Relaxed crystal structures

Bi2AuTe5 (R-3m), relaxed in r2SCAN+rVV10:
{"group": "R-3m", "cell": {"a": 4.283, "c": 46.204}, "sites": [["Au", "3a", 0, 0, 0], ["Te", "6c", 0, 0, 0.3637], ["Te", "6c", 0, 0, 0.7485], ["Bi", "6c", 0, 0, 0.1212], ["Te", "3b", 0, 0, 0.5]]}

PbBi15Mg8Te32 (Cm), relaxed in r2SCAN+rVV10:
{"group": "Cm", "cell": {"a": 15.036, "b": 17.36, "c": 14.14, "beta": 100.22}, "sites": [["Mg", "2a", 0, 0, 0], ["Mg", "2a", -0.0005, 0.5, 0.0003], ["Mg", "4b", -0.0006, 0.2498, -0.0002], ["Mg", "4b", 0.2493, 0.1248, 0.0005], ["Mg", "4b", 0.2488, 0.3748, -0.0002], ["Te", "2a", 0.3541, 0, 0.113], ["Te", "2a", 0.8516, 0, 0.1148], ["Te", "4b", 0.3516, 0.2496, 0.1146], ["Te", "4b", 0.6023, 0.1251, 0.1144], ["Te", "4b", 0.6, 0.3735, 0.1126], ["Pb", "2a", 0.2108, 0, 0.2671], ["Bi", "2a", 0.7094, 0, 0.2655], ["Bi", "4b", 0.2117, 0.2487, 0.2679], ["Bi", "4b", 0.459, 0.1254, 0.268], ["Bi", "4b", 0.4617, 0.3764, 0.2683], ["Te", "2a", 0.0615, 0, 0.3935], ["Te", "2a", 0.564, 0, 0.3903], ["Te", "4b", 0.0651, 0.2495, 0.3906], ["Te", "4b", 0.3171, 0.1277, 0.3933], ["Te", "4b", 0.3136, 0.3753, 0.3898], ["Te", "2a", 0.1468, 0, 0.8824], ["Te", "2a", 0.646, 0, 0.8822], ["Te", "4b", 0.1465, 0.2499, 0.8817], ["Te", "4b", 0.3964, 0.1253, 0.8818], ["Te", "4b", 0.3956, 0.3752, 0.8822], ["Bi", "2a", 0.2878, 0, 0.7308], ["Bi", "2a", 0.7875, 0, 0.7311], ["Bi", "4b", 0.2878, 0.2502, 0.7311], ["Bi", "4b", 0.5377, 0.1252, 0.7308], ["Bi", "4b", 0.5377, 0.375, 0.7308], ["Te", "2a", 0.4337, 0, 0.6068], ["Te", "2a", 0.9333, 0, 0.6072], ["Te", "4b", 0.4339, 0.2503, 0.607], ["Te", "4b", 0.6837, 0.125, 0.6068], ["Te", "4b", 0.6836, 0.375, 0.607]]}

YBiTe3 (R3m), relaxed in r2SCAN+rVV10:
{"group": "R3m", "cell": {"a": 4.367, "c": 31.336}, "sites": [["Te", "3a", 0, 0, 0], ["Bi", "3a", 0, 0, 0.4028], ["Y", "3a", 0, 0, 0.6053], ["Te", "3a", 0, 0, 0.2203], ["Te", "3a", 0, 0, 0.7898]]}

Pb2Y7Bi6CdTe24 (R3m), relaxed in r2SCAN+rVV10:
{"group": "R3m", "cell": {"a": 8.725, "c": 62.926}, "sites": [["Te", "3a", 0, 0, 0], ["Te", "9b", 0.4866, 0.5134, -0.0011], ["Cd", "3a", 0, 0, 0.6723], ["Y", "9b", 0.497, 0.503, 0.6934], ["Te", "3a", 0, 0, 0.3901], ["Te", "9b", 0.496, 0.504, 0.3893], ["Pb", "3a", 0, 0, 0.0848], ["Bi", "9b", 0.4987, 0.5013, 0.0911], ["Te", "3a", 0, 0, 0.7843], ["Te", "9b", 0.4984, 0.5016, 0.7837], ["Te", "3a", 0, 0, 0.4967], ["Te", "9b", 0.4979, 0.5021, 0.4969], ["Pb", "3a", 0, 0, 0.192], ["Bi", "9b", 0.5012, 0.4988, 0.1902], ["Te", "3a", 0, 0, 0.8915], ["Te", "9b", 0.5016, 0.4984, 0.8923], ["Y", "3a", 0, 0, 0.5895], ["Y", "9b", 0.5, 0.5, 0.5891], ["Te", "3a", 0, 0, 0.2815], ["Te", "9b", 0.501, 0.499, 0.2816]]}

CaPb2Y7Bi6Te24 (R3m), relaxed in r2SCAN+rVV10:
{"group": "R3m", "cell": {"a": 8.727, "c": 63.053}, "sites": [["Te", "3a", 0, 0, 0], ["Te", "9b", 0.4919, 0.5081, -0.0007], ["Ca", "3a", 0, 0, 0.6918], ["Y", "9b", 0.4989, 0.5011, 0.6929], ["Te", "3a", 0, 0, 0.3901], ["Te", "9b", 0.499, 0.501, 0.3894], ["Pb", "3a", 0, 0, 0.0889], ["Bi", "9b", 0.4984, 0.5016, 0.0914], ["Te", "3a", 0, 0, 0.7844], ["Te", "9b", 0.5019, 0.4981, 0.7847], ["Te", "3a", 0, 0, 0.4982], ["Te", "9b", 0.4978, 0.5022, 0.4979], ["Pb", "3a", 0, 0, 0.193], ["Bi", "9b", 0.5016, 0.4984, 0.1914], ["Te", "3a", 0, 0, 0.8926], ["Te", "9b", 0.5016, 0.4984, 0.8933], ["Y", "3a", 0, 0, 0.5904], ["Y", "9b", 0.5003, 0.4997, 0.59], ["Te", "3a", 0, 0, 0.2825], ["Te", "9b", 0.501, 0.499, 0.2824]]}

CaY8Bi7Te24 (R3m), relaxed in r2SCAN:
{"group": "R3m", "cell": {"a": 8.81, "c": 64.909}, "sites": [["Te", "3a", 0, 0, 0], ["Te", "9b", 0.4942, 0.5058, -0.0008], ["Ca", "3a", 0, 0, 0.6911], ["Y", "9b", 0.5004, 0.4996, 0.691], ["Te", "3a", 0, 0, 0.3883], ["Te", "9b", 0.5025, 0.4975, 0.3883], ["Y", "3a", 0, 0, 0.0826], ["Bi", "9b", 0.498, 0.502, 0.0884], ["Te", "3a", 0, 0, 0.7806], ["Te", "9b", 0.4948, 0.5052, 0.7791], ["Te", "3a", 0, 0, 0.4983], ["Te", "9b", 0.5001, 0.4999, 0.4983], ["Bi", "3a", 0, 0, 0.1909], ["Bi", "9b", 0.4997, 0.5003, 0.1909], ["Te", "3a", 0, 0, 0.8901], ["Te", "9b", 0.5, 0.5, 0.8901], ["Y", "3a", 0, 0, 0.5874], ["Y", "9b", 0.4998, 0.5002, 0.5873], ["Te", "3a", 0, 0, 0.278], ["Te", "9b", 0.5, 0.5, 0.278]]}

Y8Bi5Sn3Te24 (Cm), relaxed in r2SCAN+rVV10:
{"group": "Cm", "cell": {"a": 15.055, "b": 8.665, "c": 21.164, "beta": 96.84}, "sites": [["Te", "2a", 0, 0, 0.0005], ["Te", "2a", 0.5, 0, 0], ["Te", "4b", 0.2481, 0.2501, -0.001], ["Y", "2a", 0.3446, 0, 0.0752], ["Y", "2a", 0.8445, 0, 0.0754], ["Y", "4b", 0.5959, 0.2498, 0.077], ["Te", "2a", 0.1964, 0, 0.1704], ["Te", "2a", 0.6963, 0, 0.1707], ["Te", "4b", 0.4426, 0.2498, 0.1693], ["Bi", "2a", 0.0434, 0, 0.2699], ["Bi", "2a", 0.5435, 0, 0.2703], ["Sn", "4b", 0.2947, 0.2498, 0.2705], ["Te", "2a", 0.3895, 0, 0.3502], ["Te", "2a", 0.8889, 0, 0.3491], ["Te", "4b", 0.6425, 0.2502, 0.35], ["Te", "2a", 0.2427, 0, 0.4923], ["Te", "2a", 0.7452, 0, 0.4918], ["Te", "4b", 0.4956, 0.2519, 0.4914], ["Sn", "2a", 0.0913, 0, 0.5724], ["Bi", "2a", 0.591, 0, 0.5723], ["Bi", "4b", 0.3423, 0.2487, 0.5724], ["Te", "2a", 0.4424, 0, 0.6736], ["Te", "2a", 0.9442, 0, 0.6732], ["Te", "4b", 0.6909, 0.2535, 0.673], ["Y", "2a", 0.2907, 0, 0.7676], ["Y", "2a", 0.791, 0, 0.7653], ["Y", "4b", 0.5417, 0.2509, 0.7676], ["Te", "2a", 0.1378, 0, 0.8443], ["Te", "2a", 0.6385, 0, 0.843], ["Te", "4b", 0.387, 0.2513, 0.8429]]}

Y8Bi5Ge3Te24 (Cm), relaxed in r2SCAN+rVV10:
{"group": "Cm", "cell": {"a": 14.862, "b": 8.564, "c": 21.173, "beta": 96.71}, "sites": [["Te", "2a", 0, 0, 0.0004], ["Te", "2a", 0.5, 0, 0], ["Te", "4b", 0.2477, 0.2502, -0.0013], ["Y", "2a", 0.3446, 0, 0.0779], ["Y", "2a", 0.8444, 0, 0.0782], ["Y", "4b", 0.5967, 0.2497, 0.0811], ["Te", "2a", 0.1976, 0, 0.1724], ["Te", "2a", 0.6974, 0, 0.1726], ["Te", "4b", 0.4413, 0.2498, 0.1709], ["Bi", "2a", 0.0446, 0, 0.2701], ["Bi", "2a", 0.5444, 0, 0.2711], ["Ge", "4b", 0.295, 0.2494, 0.2766], ["Te", "2a", 0.3831, 0, 0.3486], ["Te", "2a", 0.8831, 0, 0.3472], ["Te", "4b", 0.6486, 0.2505, 0.3497], ["Te", "2a", 0.239, 0, 0.4928], ["Te", "2a", 0.7465, 0, 0.4899], ["Te", "4b", 0.5, 0.2616, 0.4912], ["Ge", "2a", 0.0916, 0, 0.5659], ["Bi", "2a", 0.5929, 0, 0.571], ["Bi", "4b", 0.3435, 0.2503, 0.572], ["Te", "2a", 0.4437, 0, 0.6736], ["Te", "2a", 0.9463, 0, 0.6723], ["Te", "4b", 0.6919, 0.2541, 0.672], ["Y", "2a", 0.2915, 0, 0.7665], ["Y", "2a", 0.7919, 0, 0.7634], ["Y", "4b", 0.5431, 0.2513, 0.7666], ["Te", "2a", 0.1392, 0, 0.846], ["Te", "2a", 0.6398, 0, 0.8444], ["Te", "4b", 0.3885, 0.2513, 0.8444]]}

Pb3Y8Bi5Te24 (Cm), relaxed in r2SCAN+rVV10:
{"group": "Cm", "cell": {"a": 15.109, "b": 8.706, "c": 21.216, "beta": 96.81}, "sites": [["Te", "2a", 0, 0, 0.0005], ["Te", "2a", 0.4999, 0, 0.0003], ["Te", "4b", 0.2521, 0.2499, 0.0005], ["Y", "2a", 0.3467, 0, 0.0793], ["Y", "2a", 0.8467, 0, 0.079], ["Y", "4b", 0.5977, 0.2501, 0.0778], ["Te", "2a", 0.1936, 0, 0.1672], ["Te", "2a", 0.6939, 0, 0.1672], ["Te", "4b", 0.4476, 0.2502, 0.1689], ["Bi", "2a", 0.0438, 0, 0.2773], ["Bi", "2a", 0.5435, 0, 0.2771], ["Pb", "4b", 0.2965, 0.2503, 0.2726], ["Te", "2a", 0.3945, 0, 0.3561], ["Te", "2a", 0.8947, 0, 0.3566], ["Te", "4b", 0.6403, 0.2499, 0.3558], ["Te", "2a", 0.2505, 0, 0.4947], ["Te", "2a", 0.7484, 0, 0.4957], ["Te", "4b", 0.497, 0.2464, 0.4947], ["Pb", "2a", 0.0955, 0, 0.5792], ["Bi", "2a", 0.5928, 0, 0.5751], ["Bi", "4b", 0.3462, 0.2472, 0.5752], ["Te", "2a", 0.4454, 0, 0.6782], ["Te", "2a", 0.9439, 0, 0.6803], ["Te", "4b", 0.6969, 0.2475, 0.6803], ["Y", "2a", 0.2936, 0, 0.771], ["Y", "2a", 0.7945, 0, 0.7719], ["Y", "4b", 0.545, 0.2512, 0.7708], ["Te", "2a", 0.1406, 0, 0.848], ["Te", "2a", 0.6395, 0, 0.8478], ["Te", "4b", 0.3914, 0.2484, 0.8479]]}

Pb3Er8Bi5Te24 (Cm), relaxed in r2SCAN+rVV10:
{"group": "Cm", "cell": {"a": 14.993, "b": 8.64, "c": 21.231, "beta": 96.8}, "sites": [["Te", "2a", 0.0001, 0, 0.0006], ["Te", "2a", 0.5, 0, 0.0005], ["Te", "4b", 0.252, 0.2499, 0.0006], ["Er", "2a", 0.3466, 0, 0.0781], ["Er", "2a", 0.8466, 0, 0.0779], ["Er", "4b", 0.5976, 0.2501, 0.0768], ["Te", "2a", 0.1933, 0, 0.1646], ["Te", "2a", 0.6936, 0, 0.1646], ["Te", "4b", 0.4473, 0.2502, 0.1663], ["Bi", "2a", 0.0436, 0, 0.2757], ["Bi", "2a", 0.543, 0, 0.2755], ["Pb", "4b", 0.2961, 0.2506, 0.2707], ["Te", "2a", 0.3939, 0, 0.355], ["Te", "2a", 0.8945, 0, 0.3556], ["Te", "4b", 0.6404, 0.2498, 0.3549], ["Te", "2a", 0.2507, 0, 0.4951], ["Te", "2a", 0.7488, 0, 0.4961], ["Te", "4b", 0.4975, 0.2468, 0.4952], ["Pb", "2a", 0.0962, 0, 0.5805], ["Bi", "2a", 0.5935, 0, 0.5762], ["Bi", "4b", 0.3468, 0.2473, 0.5763], ["Te", "2a", 0.4464, 0, 0.6803], ["Te", "2a", 0.9448, 0, 0.6824], ["Te", "4b", 0.6979, 0.2475, 0.6824], ["Er", "2a", 0.2943, 0, 0.7714], ["Er", "2a", 0.7952, 0, 0.7724], ["Er", "4b", 0.5457, 0.2512, 0.7713], ["Te", "2a", 0.1412, 0, 0.8474], ["Te", "2a", 0.6401, 0, 0.8471], ["Te", "4b", 0.392, 0.2484, 0.8472]]}
